Relaxed surfaces of Ba5Cr2Cu2Te2O7 (I4/mmm)

Miller indices refer to the conventional cell with roughly a = 4.1 Å, c = 40.6 Å. A slab's termination, or an adsorbate's site, needn't be the most stable one. Unless it was free, the lattice is the bulk crystal's, which may come from another functional.

A (112) slab with CO added as an adsorbate (30 Ba, 1 C, 12 Cr, 12 Cu, 43 O and 12 Te atoms), relaxed in r2SCAN with the first 32 atoms held:
110
Lattice="11.5188 0 0 0.0003 20.3287 0 0 0 25.6893" pbc="T T F"
O 4.233 15.067 7.074
O 9.993 15.064 7.074
Te 0.007 11.192 7.279
Te 5.761 11.186 7.278
Ba 2.906 13.004 7.721
Ba 8.661 13.004 7.722
O 1.438 3.876 8.2
O 7.199 3.874 8.199
Cr 5.472 15.091 8.348
Cr 11.232 15.089 8.347
Ba 2.802 16.796 8.458
Ba 8.564 16.795 8.459
O 0.009 16.891 8.625
O 5.769 16.892 8.627
Ba 0.034 19.437 8.895
Ba 5.795 19.438 8.895
Cu 1.236 9.799 9.044
Cu 4.536 9.795 9.034
Cu 6.995 9.796 9.043
Cu 10.297 9.799 9.032
O 2.724 19.451 9.005
O 8.483 19.451 9.006
Ba 2.906 1.774 9.109
Ba 8.668 1.774 9.109
O 5.655 1.66 9.243
O 11.415 1.66 9.242
Cr 6.002 3.45 9.439
Cr 0.242 3.451 9.44
O 1.476 14.58 9.554
O 7.234 14.582 9.556
O 4.291 14.443 9.665
O 10.051 14.442 9.666
Ba 2.864 5.599 9.301
Ba 8.621 5.6 9.303
Te 0.01 7.574 9.563
Te 5.772 7.574 9.568
Te 2.898 10.793 10.643
Te 8.66 10.793 10.642
O 4.268 3.731 10.673
O 10.023 3.73 10.681
O 1.453 3.737 10.841
O 7.215 3.728 10.845
Ba 0.044 12.611 10.77
Ba 5.804 12.611 10.766
Cr 2.836 14.602 11.039
Cr 8.596 14.604 11.042
Ba 0.018 16.345 11.248
Ba 5.779 16.344 11.251
O 2.887 16.467 11.291
O 8.648 16.47 11.295
Cu 4.531 8.913 11.587
Cu 10.279 8.897 11.588
Cu 1.22 8.957 11.601
Cu 6.992 8.958 11.607
Ba 2.873 19.107 11.592
O 5.749 19.103 11.595
Ba 8.629 19.112 11.604
O 11.515 19.103 11.592
O 2.862 1.415 11.878
O 8.623 1.42 11.907
Ba 5.724 1.537 11.94
Ba 11.492 1.543 11.948
Cr 2.902 3.281 12.15
Cr 8.668 3.285 12.152
O 4.295 14.154 12.35
Ba 5.705 5.269 12.423
Ba 11.475 5.264 12.416
O 10.055 14.151 12.351
Te 2.854 7.071 12.543
O 1.481 14.156 12.512
O 7.243 14.156 12.511
Te 8.609 7.061 12.554
O 1.454 3.369 13.53
O 7.217 3.437 13.533
O 4.271 3.306 13.63
O 10.04 3.314 13.638
Te 5.741 10.303 13.619
Te 11.498 10.263 13.643
Cr 5.507 14.434 13.752
Cr 11.263 14.44 13.754
Ba 2.887 12.285 13.888
Ba 8.65 12.289 13.887
O 0.094 16.228 13.949
O 5.855 16.223 13.951
Cu 4.508 8.082 14.139
Cu 6.97 8.075 14.149
Ba 2.837 16.107 14.082
Ba 8.602 16.124 14.088
Cu 1.212 8.038 14.163
Cu 10.28 8.035 14.154
O 3.008 18.755 14.184
O 8.81 18.774 14.193
Ba 5.681 18.78 14.306
Ba 11.486 18.788 14.292
O 0.011 1.017 14.549
O 5.719 0.981 14.551
Ba 2.887 1.112 14.717
Ba 8.724 1.093 14.763
Cr 6.022 2.775 14.836
Cr 0.171 2.859 14.879
O 4.311 14.006 14.993
O 10.069 14.017 14.996
Ba 2.876 4.868 15.449
Ba 8.572 4.864 15.487
Te 11.51 6.593 15.891
Te 5.735 6.715 15.92
O 1.539 2.835 16.146
O 7.242 2.805 16.121
C 11.002 2.849 16.777
O 10.838 2.819 17.91

A (112) slab with CO added as an adsorbate (30 Ba, 1 C, 12 Cr, 12 Cu, 43 O and 12 Te atoms), relaxed in r2SCAN with the first 32 atoms held:
110
Lattice="11.5188 0 0 0.0003 20.3287 0 0 0 25.6893" pbc="T T F"
O 4.233 15.067 7.074
O 9.993 15.064 7.074
Te 0.007 11.192 7.279
Te 5.761 11.186 7.278
Ba 2.906 13.004 7.721
Ba 8.661 13.004 7.722
O 1.438 3.876 8.2
O 7.199 3.874 8.199
Cr 5.472 15.091 8.348
Cr 11.232 15.089 8.347
Ba 2.802 16.796 8.458
Ba 8.564 16.795 8.459
O 0.009 16.891 8.625
O 5.769 16.892 8.627
Ba 0.034 19.437 8.895
Ba 5.795 19.438 8.895
Cu 1.236 9.799 9.044
Cu 4.536 9.795 9.034
Cu 6.995 9.796 9.043
Cu 10.297 9.799 9.032
O 2.724 19.451 9.005
O 8.483 19.451 9.006
Ba 2.906 1.774 9.109
Ba 8.668 1.774 9.109
O 5.655 1.66 9.243
O 11.415 1.66 9.242
Cr 6.002 3.45 9.439
Cr 0.242 3.451 9.44
O 1.476 14.58 9.554
O 7.234 14.582 9.556
O 4.291 14.443 9.665
O 10.051 14.442 9.666
Ba 2.863 5.598 9.304
Ba 8.619 5.599 9.306
Te 0.008 7.577 9.563
Te 5.769 7.584 9.59
Te 2.9 10.804 10.636
Te 8.658 10.807 10.636
O 4.266 3.729 10.678
O 10.025 3.727 10.68
O 1.454 3.73 10.841
O 7.213 3.727 10.841
Ba 0.046 12.612 10.763
Ba 5.797 12.613 10.766
Cr 2.844 14.607 11.042
Cr 8.599 14.598 11.036
Ba 0.025 16.343 11.246
Ba 5.776 16.332 11.254
O 2.887 16.473 11.274
O 8.648 16.46 11.299
Cu 4.525 8.932 11.606
Cu 10.282 8.917 11.581
Cu 1.223 8.971 11.597
Cu 6.984 8.999 11.626
Ba 2.891 19.108 11.593
O 5.751 19.108 11.6
Ba 8.648 19.103 11.598
O 11.511 19.105 11.601
O 2.864 1.415 11.892
O 8.625 1.412 11.898
Ba 5.733 1.539 11.942
Ba 11.492 1.54 11.944
Cr 2.913 3.279 12.15
Cr 8.673 3.277 12.152
O 10.053 14.148 12.349
Ba 5.705 5.268 12.428
Ba 11.464 5.269 12.425
O 4.312 14.203 12.378
O 7.236 14.141 12.508
O 1.486 14.157 12.507
Te 2.85 7.093 12.554
Te 8.605 7.093 12.555
O 1.458 3.432 13.525
O 7.217 3.431 13.525
O 4.276 3.3 13.632
O 10.033 3.302 13.632
Te 5.733 10.339 13.649
Te 11.497 10.299 13.62
Cr 11.267 14.442 13.748
Cr 5.583 14.373 13.795
Ba 2.858 12.28 13.869
Ba 8.662 12.287 13.89
O 0.086 16.233 13.935
O 5.784 16.217 13.924
Cu 6.96 8.099 14.147
Cu 10.279 8.075 14.146
Ba 2.871 16.098 14.067
Ba 8.584 16.104 14.091
Cu 1.22 8.085 14.171
Cu 4.502 8.103 14.154
O 2.884 18.782 14.185
O 8.624 18.751 14.188
Ba 0.028 18.771 14.293
Ba 5.762 18.77 14.284
O 5.734 0.985 14.565
O 11.488 0.989 14.567
Ba 2.943 1.08 14.738
Ba 8.703 1.072 14.739
Cr 0.272 2.792 14.845
Cr 6.035 2.785 14.844
O 4.237 14.008 15.014
O 10.085 14.015 14.996
Ba 2.852 4.867 15.47
Ba 8.606 4.872 15.469
C 6.367 13.994 15.635
Te 5.742 6.713 15.912
Te 11.502 6.69 15.917
O 1.509 2.817 16.118
O 7.275 2.812 16.115
O 6.54 13.809 16.749

A (112) slab with CO added as an adsorbate (30 Ba, 1 C, 12 Cr, 12 Cu, 43 O and 12 Te atoms), relaxed in r2SCAN with the first 32 atoms held:
110
Lattice="11.5188 0 0 0.0003 20.3287 0 0 0 25.6893" pbc="T T F"
O 4.233 15.067 7.074
O 9.993 15.064 7.074
Te 0.007 11.192 7.279
Te 5.761 11.186 7.278
Ba 2.906 13.004 7.721
Ba 8.661 13.004 7.722
O 1.438 3.876 8.2
O 7.199 3.874 8.199
Cr 5.472 15.091 8.348
Cr 11.232 15.089 8.347
Ba 2.802 16.796 8.458
Ba 8.564 16.795 8.459
O 0.009 16.891 8.625
O 5.769 16.892 8.627
Ba 0.034 19.437 8.895
Ba 5.795 19.438 8.895
Cu 1.236 9.799 9.044
Cu 4.536 9.795 9.034
Cu 6.995 9.796 9.043
Cu 10.297 9.799 9.032
O 2.724 19.451 9.005
O 8.483 19.451 9.006
Ba 2.906 1.774 9.109
Ba 8.668 1.774 9.109
O 5.655 1.66 9.243
O 11.415 1.66 9.242
Cr 6.002 3.45 9.439
Cr 0.242 3.451 9.44
O 1.476 14.58 9.554
O 7.234 14.582 9.556
O 4.291 14.443 9.665
O 10.051 14.442 9.666
Ba 2.861 5.6 9.305
Ba 8.621 5.599 9.306
Te 0.01 7.575 9.565
Te 5.77 7.573 9.566
Te 2.901 10.798 10.64
Te 8.659 10.798 10.637
O 4.267 3.726 10.68
O 10.027 3.725 10.683
O 1.455 3.726 10.842
O 7.215 3.726 10.841
Ba 0.045 12.611 10.764
Ba 5.804 12.609 10.764
Cr 2.837 14.601 11.039
Cr 8.597 14.601 11.039
Ba 0.021 16.346 11.25
Ba 5.779 16.343 11.249
O 2.889 16.466 11.292
O 8.649 16.466 11.294
Cu 4.526 8.912 11.588
Cu 10.286 8.914 11.588
Cu 1.227 8.964 11.601
Cu 6.986 8.964 11.602
Ba 2.86 19.103 11.598
O 5.758 19.103 11.596
Ba 8.65 19.103 11.597
O 11.516 19.105 11.568
O 2.863 1.412 11.899
O 8.624 1.412 11.902
Ba 5.733 1.536 11.941
Ba 11.491 1.532 11.942
Cr 2.914 3.278 12.15
Cr 8.675 3.278 12.152
O 4.296 14.153 12.35
O 10.056 14.154 12.35
Ba 5.708 5.269 12.424
Ba 11.466 5.268 12.425
O 7.245 14.149 12.509
O 1.484 14.152 12.511
Te 2.852 7.08 12.552
Te 8.613 7.081 12.552
O 1.461 3.436 13.524
O 7.22 3.435 13.526
O 4.277 3.298 13.635
O 10.036 3.299 13.639
Te 5.743 10.304 13.624
Te 11.505 10.302 13.623
Cr 5.511 14.427 13.75
Cr 11.27 14.428 13.75
Ba 2.892 12.279 13.885
Ba 8.653 12.276 13.883
O 5.862 16.215 13.949
O 0.101 16.217 13.952
Cu 4.515 8.081 14.146
Cu 10.276 8.079 14.148
Ba 2.848 16.106 14.081
Ba 8.603 16.101 14.08
Cu 1.217 8.08 14.16
Cu 6.976 8.083 14.157
O 3.043 18.753 14.192
O 8.793 18.755 14.195
Ba 5.721 18.77 14.289
Ba 11.465 18.763 14.341
O 5.745 0.989 14.563
O 11.501 0.988 14.566
Ba 2.953 1.081 14.729
Ba 8.705 1.088 14.732
Cr 0.283 2.787 14.845
Cr 6.037 2.791 14.844
O 4.316 14.004 14.994
O 10.076 14.001 14.993
Ba 2.851 4.874 15.467
Ba 8.609 4.875 15.467
Te 5.749 6.694 15.915
Te 11.507 6.69 15.916
O 1.526 2.81 16.116
O 7.273 2.817 16.119
C 0.257 18.207 17.606
O 0.415 17.974 18.694

A (112) slab with CO added as an adsorbate (30 Ba, 1 C, 12 Cr, 12 Cu, 43 O and 12 Te atoms), relaxed in r2SCAN with the first 32 atoms held:
110
Lattice="11.5188 0 0 0.0003 20.3287 0 0 0 25.6893" pbc="T T F"
O 4.233 15.067 7.074
O 9.993 15.064 7.074
Te 0.007 11.192 7.279
Te 5.761 11.186 7.278
Ba 2.906 13.004 7.721
Ba 8.661 13.004 7.722
O 1.438 3.876 8.2
O 7.199 3.874 8.199
Cr 5.472 15.091 8.348
Cr 11.232 15.089 8.347
Ba 2.802 16.796 8.458
Ba 8.564 16.795 8.459
O 0.009 16.891 8.625
O 5.769 16.892 8.627
Ba 0.034 19.437 8.895
Ba 5.795 19.438 8.895
Cu 1.236 9.799 9.044
Cu 4.536 9.795 9.034
Cu 6.995 9.796 9.043
Cu 10.297 9.799 9.032
O 2.724 19.451 9.005
O 8.483 19.451 9.006
Ba 2.906 1.774 9.109
Ba 8.668 1.774 9.109
O 5.655 1.66 9.243
O 11.415 1.66 9.242
Cr 6.002 3.45 9.439
Cr 0.242 3.451 9.44
O 1.476 14.58 9.554
O 7.234 14.582 9.556
O 4.291 14.443 9.665
O 10.051 14.442 9.666
Ba 2.858 5.604 9.324
Ba 8.617 5.601 9.336
Te 5.774 7.561 9.538
Te 11.515 7.562 9.533
Te 2.9 10.812 10.625
Te 8.657 10.783 10.646
O 4.263 3.72 10.687
O 10.026 3.724 10.694
O 1.452 3.718 10.847
O 7.209 3.729 10.848
Ba 0.047 12.606 10.758
Ba 5.802 12.609 10.76
Cr 2.837 14.595 11.043
Cr 8.597 14.595 11.041
Ba 0.02 16.335 11.248
Ba 5.779 16.338 11.248
O 2.886 16.462 11.294
O 8.647 16.461 11.299
Cu 1.246 8.93 11.536
Cu 4.499 8.876 11.53
Cu 6.969 8.929 11.582
Cu 10.294 8.879 11.567
Ba 2.876 19.098 11.594
O 5.758 19.103 11.596
Ba 8.633 19.102 11.597
O 11.511 19.099 11.596
O 2.863 1.405 11.903
O 8.619 1.416 11.91
Ba 5.731 1.542 11.943
Ba 11.485 1.539 11.941
Cr 2.912 3.271 12.152
Cr 8.671 3.283 12.16
O 10.055 14.137 12.347
Ba 5.694 5.284 12.427
Ba 11.476 5.276 12.431
O 4.297 14.15 12.352
O 1.484 14.147 12.515
O 7.247 14.14 12.514
Te 2.844 7.086 12.568
Te 8.61 7.106 12.633
O 1.458 3.426 13.532
O 7.215 3.453 13.53
O 4.277 3.29 13.637
Te 0.033 10.27 13.554
Te 5.689 10.278 13.556
O 10.031 3.303 13.651
Cr 11.267 14.419 13.747
Cr 5.51 14.43 13.75
Ba 2.892 12.27 13.936
Ba 8.654 12.255 13.882
O 5.864 16.218 13.945
O 0.089 16.209 13.95
Cu 6.753 8.037 14.096
Cu 10.489 8.036 14.092
Ba 2.842 16.103 14.083
Ba 8.604 16.093 14.084
O 3.033 18.754 14.185
O 8.78 18.755 14.188
Ba 5.727 18.767 14.294
Ba 11.463 18.762 14.293
O 5.748 0.99 14.57
O 11.487 0.975 14.556
Cu 1.578 8.302 14.578
Cu 4.157 8.315 14.572
Ba 2.947 1.06 14.728
Ba 8.703 1.087 14.74
Cr 0.271 2.773 14.844
Cr 6.04 2.792 14.843
O 4.319 14.017 14.999
O 10.071 13.978 14.985
Ba 2.863 4.806 15.484
Ba 8.602 4.902 15.465
C 2.86 9.245 15.669
Te 0.045 6.667 15.928
Te 5.691 6.693 15.948
O 1.505 2.776 16.123
O 7.278 2.842 16.116
O 2.86 10.072 16.488

A (112) slab with H2O added as an adsorbate (30 Ba, 12 Cr, 12 Cu, 2 H, 43 O and 12 Te atoms), relaxed in r2SCAN with the first 32 atoms held:
111
Lattice="11.5188 0 0 0.0003 20.3287 0 0 0 25.6893" pbc="T T F"
O 4.233 15.067 7.074
O 9.993 15.064 7.074
Te 0.007 11.192 7.279
Te 5.761 11.186 7.278
Ba 2.906 13.004 7.721
Ba 8.661 13.004 7.722
O 1.438 3.876 8.2
O 7.199 3.874 8.199
Cr 5.472 15.091 8.348
Cr 11.232 15.089 8.347
Ba 2.802 16.796 8.458
Ba 8.564 16.795 8.459
O 0.009 16.891 8.625
O 5.769 16.892 8.627
Ba 0.034 19.437 8.895
Ba 5.795 19.438 8.895
Cu 1.236 9.799 9.044
Cu 4.536 9.795 9.034
Cu 6.995 9.796 9.043
Cu 10.297 9.799 9.032
O 2.724 19.451 9.005
O 8.483 19.451 9.006
Ba 2.906 1.774 9.109
Ba 8.668 1.774 9.109
O 5.655 1.66 9.243
O 11.415 1.66 9.242
Cr 6.002 3.45 9.439
Cr 0.242 3.451 9.44
O 1.476 14.58 9.554
O 7.234 14.582 9.556
O 4.291 14.443 9.665
O 10.051 14.442 9.666
Ba 2.858 5.602 9.305
Ba 8.614 5.604 9.308
Te 0.003 7.575 9.568
Te 5.766 7.575 9.579
Te 2.897 10.791 10.645
Te 8.659 10.791 10.645
O 4.259 3.723 10.687
O 10.018 3.727 10.681
O 1.449 3.73 10.847
O 7.208 3.73 10.845
Ba 0.044 12.623 10.776
Ba 5.804 12.611 10.768
Cr 2.836 14.603 11.035
Cr 8.599 14.607 11.041
Ba 5.783 16.348 11.246
Ba 0.021 16.378 11.265
O 2.891 16.466 11.286
O 8.648 16.473 11.295
O 0.006 19.123 11.486
Cu 4.517 8.906 11.602
Cu 10.279 8.905 11.598
Cu 1.22 8.955 11.606
Cu 6.978 8.967 11.615
Ba 2.822 19.094 11.584
O 5.767 19.104 11.605
Ba 8.698 19.101 11.615
O 2.853 1.412 11.888
O 8.613 1.416 11.899
Ba 5.726 1.525 11.934
Ba 11.483 1.496 11.906
Cr 2.906 3.276 12.149
Cr 8.663 3.282 12.148
O 4.296 14.152 12.35
Ba 5.693 5.265 12.43
Ba 11.459 5.273 12.409
O 10.06 14.172 12.359
O 1.481 14.17 12.519
O 7.247 14.151 12.508
Te 2.838 7.061 12.557
Te 8.596 7.076 12.574
O 7.208 3.431 13.53
O 4.263 3.293 13.64
O 10.023 3.323 13.643
O 1.461 3.434 13.554
Te 5.737 10.294 13.64
Te 11.504 10.279 13.642
Cr 5.514 14.428 13.748
Cr 11.271 14.468 13.76
Ba 2.89 12.286 13.887
Ba 8.659 12.297 13.887
O 5.867 16.215 13.949
O 0.108 16.257 13.978
Ba 2.847 16.102 14.069
Ba 8.614 16.128 14.087
Cu 1.218 8.051 14.183
Cu 4.476 8.081 14.161
Cu 6.93 8.05 14.169
Cu 10.285 8.052 14.155
O 3.047 18.738 14.164
O 8.858 18.76 14.239
Ba 5.696 18.759 14.272
O 11.401 1.004 14.46
O 5.73 0.98 14.556
Ba 11.515 18.801 14.63
Ba 2.943 1.027 14.694
Ba 8.66 1.063 14.72
Cr 0.183 2.787 14.766
Cr 6.015 2.783 14.841
O 4.323 14 14.993
O 10.078 14.028 15.001
Ba 2.812 4.763 15.497
Ba 8.565 4.876 15.48
Te 11.502 6.619 15.909
Te 5.682 6.653 15.917
O 1.387 2.64 16.147
O 7.243 2.813 16.125
H 1.122 1.219 16.709
O 1.137 0.194 16.893
H 1.425 0.097 17.805

A (112) slab with H2O added as an adsorbate (30 Ba, 12 Cr, 12 Cu, 2 H, 43 O and 12 Te atoms), relaxed in r2SCAN with the first 32 atoms held:
111
Lattice="11.5188 0 0 0.0003 20.3287 0 0 0 25.6893" pbc="T T F"
O 4.233 15.067 7.074
O 9.993 15.064 7.074
Te 0.007 11.192 7.279
Te 5.761 11.186 7.278
Ba 2.906 13.004 7.721
Ba 8.661 13.004 7.722
O 1.438 3.876 8.2
O 7.199 3.874 8.199
Cr 5.472 15.091 8.348
Cr 11.232 15.089 8.347
Ba 2.802 16.796 8.458
Ba 8.564 16.795 8.459
O 0.009 16.891 8.625
O 5.769 16.892 8.627
Ba 0.034 19.437 8.895
Ba 5.795 19.438 8.895
Cu 1.236 9.799 9.044
Cu 4.536 9.795 9.034
Cu 6.995 9.796 9.043
Cu 10.297 9.799 9.032
O 2.724 19.451 9.005
O 8.483 19.451 9.006
Ba 2.906 1.774 9.109
Ba 8.668 1.774 9.109
O 5.655 1.66 9.243
O 11.415 1.66 9.242
Cr 6.002 3.45 9.439
Cr 0.242 3.451 9.44
O 1.476 14.58 9.554
O 7.234 14.582 9.556
O 4.291 14.443 9.665
O 10.051 14.442 9.666
Ba 2.863 5.603 9.309
Ba 8.626 5.6 9.295
Te 0.015 7.577 9.571
Te 5.766 7.572 9.567
Te 2.903 10.796 10.642
Te 8.656 10.798 10.638
O 4.26 3.736 10.673
O 10.02 3.734 10.663
Ba 0.044 12.61 10.763
Ba 5.802 12.612 10.769
O 1.45 3.73 10.854
O 7.2 3.73 10.854
Cr 2.836 14.604 11.041
Cr 8.595 14.601 11.039
Ba 0.021 16.341 11.249
Ba 5.774 16.346 11.25
O 2.887 16.47 11.296
O 8.647 16.466 11.29
Cu 1.256 8.949 11.606
Cu 4.503 8.89 11.59
Cu 10.313 8.937 11.586
Cu 6.959 8.977 11.594
Ba 2.871 19.121 11.609
O 5.752 19.1 11.591
Ba 8.636 19.097 11.583
O 11.515 19.1 11.584
O 2.867 1.421 11.882
O 8.623 1.413 11.877
Ba 11.498 1.532 11.932
Ba 5.735 1.538 11.954
Cr 2.911 3.279 12.144
Cr 8.656 3.283 12.148
O 10.053 14.15 12.348
Ba 5.722 5.261 12.425
Ba 11.48 5.266 12.425
O 4.295 14.151 12.352
Te 8.617 7.099 12.521
O 1.484 14.154 12.509
O 7.24 14.158 12.512
Te 2.856 7.055 12.584
O 4.317 3.286 13.605
O 10.032 3.323 13.595
O 1.478 3.406 13.565
O 7.248 3.373 13.608
Te 5.746 10.278 13.641
Te 11.504 10.325 13.611
Cr 5.504 14.442 13.755
Cr 11.262 14.429 13.751
Ba 2.892 12.288 13.883
Ba 8.64 12.287 13.885
O 0.093 16.216 13.951
O 5.854 16.229 13.951
Cu 1.196 8.094 14.14
Cu 10.248 8.117 14.139
Ba 2.838 16.118 14.084
Ba 8.596 16.115 14.078
Cu 4.541 8.051 14.154
Cu 6.992 8.059 14.174
O 3.036 18.768 14.205
O 8.791 18.766 14.175
Ba 5.689 18.797 14.29
Ba 11.464 18.776 14.298
O 5.825 1.005 14.548
O 11.414 0.968 14.522
Ba 8.642 1.081 14.642
Ba 2.925 1.135 14.835
Cr 0.195 2.77 14.823
Cr 5.819 2.855 14.883
O 4.31 14.016 14.997
O 10.062 14.011 14.993
Ba 8.675 4.928 15.35
Ba 2.79 4.805 15.572
Te 5.769 6.586 15.88
Te 11.474 6.777 15.937
O 1.279 2.813 16.188
O 7.316 2.821 16.249
O 4.45 2.817 16.305
H 6.997 2.703 17.147
H 4.768 2.68 17.199

A (112) slab (30 Ba, 12 Cr, 12 Cu, 42 O and 12 Te atoms), relaxed in r2SCAN with the first 32 atoms held:
108
Lattice="11.5188 0 0 0.0003 20.3287 0 0 0 25.6893" pbc="T T F"
O 4.233 15.067 7.074
O 9.993 15.064 7.074
Te 0.007 11.192 7.279
Te 5.761 11.186 7.278
Ba 2.906 13.004 7.721
Ba 8.661 13.004 7.722
O 1.438 3.876 8.2
O 7.199 3.874 8.199
Cr 5.472 15.091 8.348
Cr 11.232 15.089 8.347
Ba 2.802 16.796 8.458
Ba 8.564 16.795 8.459
O 0.009 16.891 8.625
O 5.769 16.892 8.627
Ba 0.034 19.437 8.895
Ba 5.795 19.438 8.895
Cu 1.236 9.799 9.044
Cu 4.536 9.795 9.034
Cu 6.995 9.796 9.043
Cu 10.297 9.799 9.032
O 2.724 19.451 9.005
O 8.483 19.451 9.006
Ba 2.906 1.774 9.109
Ba 8.668 1.774 9.109
O 5.655 1.66 9.243
O 11.415 1.66 9.242
Cr 6.002 3.45 9.439
Cr 0.242 3.451 9.44
O 1.476 14.58 9.554
O 7.234 14.582 9.556
O 4.291 14.443 9.665
O 10.051 14.442 9.666
Ba 2.862 5.601 9.307
Ba 8.62 5.601 9.304
Te 0.01 7.576 9.57
Te 5.769 7.573 9.568
Te 2.9 10.8 10.64
Te 8.658 10.798 10.637
O 4.267 3.727 10.682
O 10.025 3.724 10.679
O 1.455 3.727 10.843
O 7.214 3.728 10.841
Ba 0.043 12.609 10.765
Ba 5.804 12.61 10.765
Cr 2.836 14.602 11.039
Cr 8.596 14.601 11.04
Ba 0.019 16.339 11.249
Ba 5.779 16.342 11.25
O 2.886 16.469 11.291
O 8.647 16.467 11.292
Cu 4.523 8.913 11.587
Cu 10.288 8.917 11.589
Cu 1.229 8.967 11.605
Cu 6.983 8.965 11.605
Ba 2.875 19.105 11.595
O 5.753 19.105 11.597
Ba 8.635 19.106 11.597
O 11.512 19.102 11.597
O 2.866 1.414 11.899
O 8.62 1.413 11.896
Ba 5.732 1.541 11.945
Ba 11.492 1.54 11.942
Cr 8.673 3.278 12.148
Cr 2.916 3.279 12.151
O 10.054 14.151 12.349
Ba 5.71 5.271 12.426
Ba 11.466 5.269 12.428
O 4.295 14.154 12.351
O 1.484 14.155 12.51
O 7.241 14.154 12.509
Te 2.85 7.077 12.552
Te 8.615 7.082 12.552
O 1.461 3.434 13.527
O 7.221 3.437 13.522
O 4.276 3.298 13.636
O 10.035 3.296 13.636
Te 5.743 10.299 13.628
Te 11.501 10.306 13.623
Cr 5.507 14.431 13.753
Cr 11.265 14.429 13.751
Ba 2.889 12.285 13.887
Ba 8.648 12.28 13.884
O 0.093 16.22 13.95
O 5.854 16.22 13.95
Cu 4.518 8.076 14.143
Ba 2.843 16.111 14.084
Ba 8.601 16.106 14.082
Cu 1.214 8.084 14.154
Cu 6.975 8.073 14.159
Cu 10.273 8.085 14.153
O 3.029 18.762 14.187
O 8.778 18.754 14.189
Ba 5.72 18.775 14.296
Ba 11.47 18.77 14.298
O 5.748 0.995 14.567
O 11.503 0.986 14.561
Ba 2.95 1.085 14.734
Ba 8.703 1.086 14.735
Cr 0.279 2.788 14.845
Cr 6.041 2.798 14.845
O 4.311 14.01 14.995
O 10.071 14.003 14.993
Ba 2.844 4.875 15.47
Ba 8.617 4.876 15.466
Te 5.746 6.672 15.906
Te 11.511 6.699 15.918
O 1.517 2.813 16.118
O 7.288 2.819 16.113
